Relaxed surfaces of CdV4O11 (Cmcm)

Miller indices refer to the conventional cell with roughly a = 3.6 Å, b = 10.1 Å, c = 25.3 Å. A slab's termination, or an adsorbate's site, needn't be the most stable one. Unless it was free, the lattice is the bulk crystal's, which may come from another functional.

A (010) slab (6 Cd, 66 O and 24 V atoms), relaxed in r2SCAN:
96
Lattice="3.5758 0 0 0 25.2132 0 0 0 31.9409" pbc="T T F"
O 0 14.694 7.304
O 0 23.126 7.304
V 0 14.923 8.854
V 0 22.897 8.854
O 1.788 15.338 9.303
O 1.788 18.91 9.291
O 1.788 22.482 9.303
O 0 16.884 9.376
O 0 20.936 9.376
O 0 13.37 9.658
O 0 24.449 9.658
V 1.788 17.227 9.869
V 1.788 20.593 9.869
O 1.788 4.591 10.453
O 1.788 8.015 10.453
Cd 1.788 12.713 10.793
Cd 1.788 25.107 10.793
O 1.788 17.278 11.439
O 1.788 20.542 11.439
O 0 1.028 11.742
O 0 11.579 11.742
V 1.788 4.61 12.016
V 1.788 7.997 12.016
O 1.788 14.307 12.355
O 1.788 23.513 12.355
O 0 4.22 12.47
O 0 8.387 12.47
O 1.788 6.303 12.55
O 1.788 2.756 12.729
O 1.788 9.85 12.729
V 0 2.249 12.91
V 0 10.357 12.91
V 1.788 14.899 13.868
V 1.788 22.921 13.868
O 0 15.404 14.084
O 0 22.416 14.084
O 0 18.91 14.346
O 0 1.582 14.39
O 0 11.024 14.39
O 1.788 16.842 14.438
O 1.788 20.978 14.438
O 1.788 13.609 14.943
V 0 17.219 14.877
V 0 20.6 14.877
O 1.788 24.211 14.943
O 0 4.593 15.494
O 0 8.014 15.494
Cd 0 0 15.97
Cd 0 12.607 15.97
O 0 17.199 16.446
O 0 20.62 16.446
O 1.788 1.003 16.998
O 1.788 11.604 16.998
V 0 4.613 17.064
V 0 7.994 17.064
O 1.788 4.235 17.503
O 1.788 8.372 17.503
O 0 6.303 17.594
O 0 14.189 17.551
O 0 23.631 17.551
O 0 2.797 17.857
O 0 9.809 17.857
V 1.788 2.292 18.073
V 1.788 10.314 18.073
V 0 14.856 19.031
V 0 22.964 19.031
O 1.788 15.363 19.212
O 1.788 22.457 19.212
O 1.788 18.91 19.391
O 0 16.826 19.471
O 0 20.993 19.471
O 1.788 1.701 19.586
O 1.788 10.906 19.586
V 1.788 17.217 19.925
V 1.788 20.603 19.925
O 0 13.635 20.199
O 0 24.185 20.199
O 1.788 4.671 20.502
O 1.788 7.935 20.502
Cd 1.788 0.106 21.148
Cd 1.788 12.5 21.148
O 1.788 17.198 21.488
O 1.788 20.622 21.488
V 1.788 4.62 22.072
V 1.788 7.986 22.072
O 0 0.764 22.283
O 0 11.843 22.283
O 1.788 2.732 22.638
O 0 4.277 22.565
O 0 8.329 22.565
O 1.788 9.875 22.638
O 1.788 6.303 22.65
V 0 2.316 23.087
V 0 10.29 23.087
O 0 2.087 24.637
O 0 10.52 24.637

A (011) slab (6 Cd, 66 O and 24 V atoms), relaxed in r2SCAN with the first 50 atoms held:
96
Lattice="3.5758 0 0 0 27.131 0 0 0 30.4042" pbc="T T F"
V 0 8.442 11.686
O 0 14.609 11.936
O 1.788 18.711 11.949
O 0 24.296 12.13
O 1.788 4.376 12.443
V 0 22.286 12.389
V 1.788 24.828 12.384
O 1.788 22.844 12.475
O 1.788 1.319 12.63
O 0 11.631 13.119
O 0 8.574 13.306
O 0 17.237 13.273
V 0 15.254 13.364
V 1.788 17.795 13.36
O 1.788 15.786 13.618
O 0 21.37 13.8
O 1.788 25.473 13.813
V 1.788 4.509 14.062
O 0 4.163 14.508
O 1.788 6.144 14.46
O 0 13.919 14.538
V 0 12.143 14.6
O 1.788 18.81 14.629
Cd 0 7.4 15.202
O 1.788 11.931 15.15
Cd 1.788 20.966 15.202
O 1.788 2.87 15.254
V 0 2.657 15.804
O 1.788 23.121 15.776
O 0 0.882 15.867
O 1.788 8.657 15.944
O 0 10.638 15.896
V 1.788 10.292 16.342
O 1.788 16.459 16.591
O 0 20.561 16.604
O 1.788 26.146 16.786
V 1.788 24.136 17.044
V 0 26.678 17.04
O 0 6.226 17.099
O 0 24.694 17.131
O 0 3.169 17.286
O 1.788 13.482 17.774
O 1.788 19.088 17.929
O 1.788 10.424 17.961
V 1.788 17.104 18.02
V 0 19.645 18.016
O 0 17.636 18.274
O 0 0.192 18.469
O 1.788 23.22 18.455
V 0 6.359 18.718
O 0 16.301 7.086
O 1.788 13.034 7.277
O 0 2.447 7.922
O 1.788 9.725 8.511
V 0 16.012 8.627
V 1.788 13.525 8.758
O 0 13.98 9.037
O 1.788 15.477 8.959
O 0 17.518 9.449
V 0 2.72 9.465
O 0 4.432 9.716
O 1.788 12.051 9.844
O 1.788 2.421 10.018
V 1.788 10.315 9.961
O 0 0.949 10.572
Cd 1.788 5.533 10.55
O 0 10.069 10.56
Cd 0 19.136 10.648
V 1.788 0.832 11.143
O 0 21.254 11.106
O 0 6.805 11.176
O 1.788 26.138 11.223
O 1.788 8.761 11.272
O 1.788 6.04 19.132
O 0 7.995 19.229
O 1.788 15.794 19.182
V 1.788 13.968 19.261
O 0 20.678 19.299
O 0 4.732 19.844
O 0 13.852 19.832
Cd 0 22.796 19.756
Cd 1.788 9.267 19.854
V 1.788 4.485 20.444
O 1.788 12.38 20.386
O 1.788 2.749 20.56
O 0 10.368 20.688
V 0 12.081 20.94
O 0 24.413 20.955
O 0 0.821 21.367
O 1.788 26.454 21.446
V 1.788 1.276 21.646
V 0 25.92 21.777
O 1.788 5.076 21.893
O 0 12.353 22.482
O 1.788 1.767 23.127
O 0 25.631 23.318
